Relaxed surfaces of HfGeCl2Br4 (P1)

Miller indices refer to the conventional cell with roughly a = 6.8 Å, b = 6.8 Å, c = 7.5 Å, alpha = 117.2°, beta = 90.0°, gamma = 120.0°. A slab's termination, or an adsorbate's site, needn't be the most stable one. Unless it was free, the lattice is the bulk crystal's, which may come from another functional.

A (001) slab (8 Br, 4 Cl, 2 Ge and 2 Hf atoms), relaxed in r2SCAN with the first 6 atoms held:
16
Lattice="6.8377 0 0 -3.4112 5.9411 0 0 0 24.4672" pbc="T T F"
Cl 4.465 0.342 10.451
Cl 4.516 3.844 10.455
Br 1.327 2.151 10.569
Br 2.623 0.137 13.898
Br -1.06 2.423 13.93
Br 2.259 4.041 13.908
Br 2.271 0.333 7.533
Br 5.592 1.927 7.505
Br 2.563 3.986 7.496
Ge 0.059 0.136 8.955
Hf 3.485 2.112 9.172
Ge 3.561 2.231 15.349
Hf 0.148 4.207 15.567
Cl 1.125 2.429 16.838
Cl 1.191 5.938 16.838
Br -2.002 4.25 16.975

A (110) slab (16 Br, 8 Cl, 4 Ge and 4 Hf atoms), relaxed in r2SCAN with the first 16 atoms held:
32
Lattice="7.5147 0 0 2.9029 11.4989 0 0 0 29.0455" pbc="T T F"
Cl 4.618 0.8 12.522
Br 6.482 8.324 12.83
Cl 5.44 4.866 12.891
Ge 5.102 10.846 13.028
Hf 4.318 6.964 13.138
Br 2.965 9.305 13.182
Br 1.923 5.77 13.402
Br 0.799 1.617 13.516
Cl 4.483 6.963 15.53
Br 3.445 2.988 15.838
Cl 5.306 11.029 15.899
Ge 2.064 5.509 16.036
Hf 1.281 1.627 16.145
Br 7.442 3.968 16.19
Br 6.4 0.433 16.41
Br 8.179 7.779 16.524
Br 4.019 1.038 7.651
Cl 8.593 10.168 9.892
Hf 4.536 0.664 10.076
Br 6.665 2.229 10.05
Br 3.189 3.273 10.438
Ge 5.241 4.568 10.35
Br 4.991 11.129 10.399
Br 3.822 6.941 10.544
Cl 1.455 1.593 18.52
Br 3.168 9.317 18.747
Cl 2.28 5.77 18.919
Br 7.189 10.135 19.029
Ge 9.408 11.425 18.954
Hf 8.37 7.661 19.234
Br 6.174 6.54 19.435
Cl 8.817 7.999 21.494

A (11-1) slab (16 Br, 8 Cl, 4 Ge and 4 Hf atoms), relaxed in r2SCAN with the first 13 atoms held:
32
Lattice="7.5879 0 0 1.2133 10.0008 0 0 0 29.4138" pbc="T T F"
Br 7.814 2.369 11.926
Cl 3.281 9.266 12.058
Hf 0.028 0.051 13.027
Ge 5.305 3.268 13.02
Br 5.188 0.803 13.953
Br 8.361 7.684 14.215
Br 3.075 4.051 14.35
Cl 1.075 0.764 15.063
Br 4.593 7.363 15.351
Cl 6.435 4.258 15.483
Ge 2.084 8.261 16.445
Hf 4.395 5.044 16.453
Br 1.967 5.796 17.378
Br 3.136 4.348 7.643
Cl 6.655 4.333 8.664
Br 4.821 7.52 8.793
Hf 4.629 5.006 9.545
Ge 2.384 8.259 9.884
Br 4 2.712 10.782
Br 2.143 6.012 10.768
Br 7.551 9.054 10.952
Cl 5.547 5.691 11.732
Br 3.91 2.627 17.646
Br 7.439 9.026 17.665
Cl 5.455 5.687 18.482
Br 7.475 2.331 18.76
Cl 3.143 9.318 18.87
Ge 5.307 3 19.771
Hf 8.662 9.738 20.005
Br 4.952 0.602 20.661
Br 8.266 7.514 21.007
Cl 0.815 0.803 21.85

A (-211) slab (16 Br, 8 Cl, 4 Ge and 4 Hf atoms), relaxed in r2SCAN with the first 16 atoms held:
32
Lattice="7.4655 0 0 -3.1609 11.4169 0 0 0 29.1887" pbc="T T F"
Br 2.624 0.887 12.54
Br 0.649 8.137 12.67
Br 1.737 4.642 12.875
Hf 3.05 6.989 12.93
Ge 3.913 3.137 13.03
Br 4.211 9.268 13.222
Cl 5.073 5.748 13.268
Cl 6.366 1.729 13.599
Br 2.557 7.007 15.59
Br 3.743 2.839 15.72
Br 1.67 10.762 15.924
Hf 6.144 1.692 15.98
Ge 3.846 9.256 16.08
Cl 0.702 0.451 16.318
Br -0.161 3.971 16.271
Cl -1.166 7.849 16.649
Cl 3.47 0.525 7.59
Br 0.743 2.041 9.5
Hf 2.917 0.91 9.819
Br -1.479 9.898 10.017
Br 4.416 2.956 10.137
Ge 0.778 8.67 10.146
Cl 1.849 10.727 10.423
Cl 3.262 7.062 10.557
Br 5.635 1.724 18.577
Br 4.809 5.361 18.721
Br 3.688 8.946 18.727
Ge -0.559 4.139 18.887
Cl 0.664 6.493 19.123
Hf -1.314 7.968 19.107
Br -0.14 10.125 19.343
Br -1.854 7.573 21.521
